Relaxed surfaces of La3Si3Zn (Cmcm)

Miller indices refer to the conventional cell with roughly a = 4.2 Å, b = 11.3 Å, c = 13.8 Å. A slab's termination, or an adsorbate's site, needn't be the most stable one. Unless it was free, the lattice is the bulk crystal's, which may come from another functional.

A (001) slab (12 La, 12 Si and 4 Zn atoms, net moment 0.7 μB), relaxed in r2SCAN:
28
Lattice="5.9823 0 0 2.8269 8.0962 0 0 0 29.6084" pbc="T T F"
Zn 0.273 0.125 8.507
La 1.777 2.955 9.078
La 6.02 7.063 9.117
Si 4.565 1.749 9.343
Si 2.916 5.842 9.305
Si 7.534 5.274 11.224
Si 3.175 1.232 11.272
La 4.566 4.119 11.342
La 0.186 0.07 11.468
La 1.444 2.907 13.329
La 5.857 6.935 13.335
Si 4.353 1.713 13.432
Si 2.778 5.733 13.426
Zn 4.438 4.066 14.733
Zn 8.776 8.078 14.875
Si 6.034 2.335 16.176
Si 4.453 6.412 16.182
La 2.961 1.141 16.28
La 7.357 5.209 16.274
La 4.218 3.978 18.14
Si 1.229 2.816 18.336
La 8.647 8.025 18.266
Si 5.68 6.871 18.385
Si 5.822 2.299 20.266
Si 4.315 6.302 20.304
La 2.628 1.093 20.531
La 7.193 5.081 20.492
Zn 4.132 3.923 21.101

A (001) slab (6 La, 6 Si and 2 Zn atoms, net moment 1.1 μB), relaxed in r2SCAN with the first 5 atoms held:
14
Lattice="4.3447 0 0 2.1723 5.5739 0 0 0 28.1871" pbc="T T F"
La 2.172 2.39 13.383
Si 4.345 4.703 13.378
Zn 0 0 14.804
Si 2.172 0.871 16.23
La 4.345 3.184 16.226
Zn 4.345 0.284 8.466
La 2.172 2.569 9.048
Si 4.345 4.83 9.285
Si 4.345 3.363 11.26
La 4.345 0.167 11.422
Si 2.172 2.193 18.322
La 2.172 5.398 18.266
Si 2.172 0.809 20.28
La 4.345 2.92 20.435

A (021) slab (24 La, 24 Si and 8 Zn atoms, net moment 1.9 μB), relaxed in r2SCAN:
56
Lattice="8.6893 0 0 2.1723 15.0395 0 0 0 25.9939" pbc="T T F"
La 2.173 6.16 8.214
La 6.521 6.177 8.229
Zn 8.689 0.018 8.509
La 2.172 11.764 8.992
La 6.516 11.886 8.987
Si 4.306 14.046 9.297
Si 8.729 14.044 9.29
La 2.11 2.234 9.429
La 6.584 2.235 9.449
Si 4.343 4.491 9.565
Si 8.696 4.52 9.588
Si 4.339 6.929 10.068
Si 8.699 6.941 10.086
Si 4.365 10.213 10.515
Si 8.67 10.214 10.523
Zn 2.169 8.598 10.744
Zn 6.521 8.647 10.755
Si 4.334 12.552 11.194
Si 8.7 12.553 11.192
La 6.519 14.864 11.406
Si 4.341 3.014 11.547
Si 8.699 3.025 11.549
La 2.172 14.828 11.536
La 6.506 5.381 11.749
La 2.187 5.372 11.757
La 2.173 11.001 12.795
La 6.517 11.022 12.802
Zn 6.494 2.046 12.986
Zn 2.195 2.085 13.008
La 4.345 8.149 13.192
La 8.689 8.17 13.199
La 4.355 13.79 14.245
La 8.675 13.799 14.237
Si 4.349 1.118 14.446
Si 8.679 1.107 14.445
La 8.69 4.343 14.458
La 4.343 4.307 14.588
Si 2.162 6.618 14.802
Si 6.528 6.619 14.8
Zn 4.341 10.524 15.239
Zn 8.693 10.573 15.25
Si 2.191 8.957 15.471
Si 6.497 8.958 15.479
Si 2.163 12.23 15.908
Si 6.523 12.242 15.926
Si 2.166 14.651 16.406
Si 6.518 14.68 16.429
La 2.106 1.897 16.545
La 6.579 1.898 16.565
Si 2.133 5.127 16.704
Si 6.556 5.125 16.697
La 4.345 7.285 17.007
La 8.689 7.407 17.002
Zn 8.69 4.113 17.484
La 4.34 12.994 17.765
La 8.689 13.011 17.78

A (011) slab (18 La, 18 Si and 6 Zn atoms, net moment 0.4 μB), relaxed in r2SCAN:
42
Lattice="4.3447 0 0 0 17.8715 0 0 0 29.9257" pbc="T T F"
Si 0 3.009 7.986
La 2.172 0.882 8.318
La 2.172 12.982 9.158
La 2.172 4.623 9.458
Si 0 2.297 10.226
Si 0 17.718 10.301
Si 0 14.269 10.701
Si 0 11.789 10.921
Zn 2.172 16.092 10.907
Zn 0 6.905 11.006
La 2.172 9.506 11.384
La 2.172 1.169 12.201
Si 2.172 6.421 12.305
La 0 4.188 12.773
La 2.172 13.216 12.758
Si 0 10.927 13.231
La 0 16.304 13.327
La 0 7.901 14.148
Si 2.172 5.625 14.617
Si 2.172 3.143 14.782
Zn 0 1.495 14.963
Zn 2.172 10.431 14.963
Si 2.172 17.718 15.144
Si 2.172 15.236 15.308
La 0 12.96 15.778
La 0 4.557 16.599
Si 0 9.935 16.695
La 2.172 7.645 17.168
La 0 16.674 17.152
Si 2.172 14.44 17.62
La 2.172 1.821 17.725
La 2.172 11.355 18.541
Zn 0 13.957 18.92
Zn 2.172 4.769 19.019
Si 0 9.072 19.005
Si 0 6.593 19.225
Si 0 3.143 19.625
Si 0 0.693 19.7
La 2.172 16.239 20.468
La 2.172 7.879 20.767
La 2.172 2.108 21.608
Si 0 17.853 21.94

A (130) slab (24 La, 24 Si and 8 Zn atoms, net moment 3.2 μB), relaxed in r2SCAN:
56
Lattice="8.5755 0 0 0 13.9684 0 0 0 25.6117" pbc="T T F"
Si 4.34 1.374 8.095
Si 4.34 5.61 8.095
La 7.386 1.398 8.211
La 7.386 5.587 8.211
La 2.051 3.492 8.43
Si 7.368 10.476 8.37
La 1.816 10.476 8.506
La 5.15 8.457 8.828
La 5.15 12.496 8.828
Zn 2.264 0.017 8.982
Si 5.146 3.492 8.989
Zn 2.264 6.967 8.982
Si 8.294 8.45 9.297
Si 8.294 12.502 9.297
Si 0.9 1.468 10.584
Si 0.9 5.516 10.584
Si 4.083 10.476 10.951
La 4.117 1.456 11.158
La 4.117 5.528 11.158
La 7.208 3.492 11.379
Zn 7.33 7.065 11.385
Zn 7.33 13.887 11.385
La 7.314 10.476 11.453
Si 1.769 3.492 11.62
La 1.871 8.406 11.781
La 1.871 12.546 11.781
Si 5.002 8.457 11.994
Si 5.002 12.495 11.994
Si 6.188 1.473 13.618
Si 6.188 5.511 13.618
La 0.744 1.422 13.831
La 0.744 5.562 13.831
Si 0.846 10.476 13.992
Zn 3.86 0.081 14.227
La 3.876 3.492 14.159
Zn 3.86 6.903 14.227
La 3.982 10.476 14.233
La 7.073 8.44 14.454
La 7.073 12.512 14.454
Si 7.107 3.492 14.661
Si 1.714 8.452 15.028
Si 1.714 12.5 15.028
Si 2.896 1.466 16.315
Si 2.896 5.518 16.315
Zn 0.35 7.002 16.63
Si 6.044 10.476 16.623
Zn 0.35 13.951 16.63
La 6.04 1.473 16.784
La 6.04 5.512 16.784
La 0.799 3.492 17.106
Si 3.822 3.492 17.242
La 0.563 10.476 17.182
La 3.804 8.382 17.401
La 3.804 12.571 17.401
Si 6.85 8.358 17.517
Si 6.85 12.594 17.517
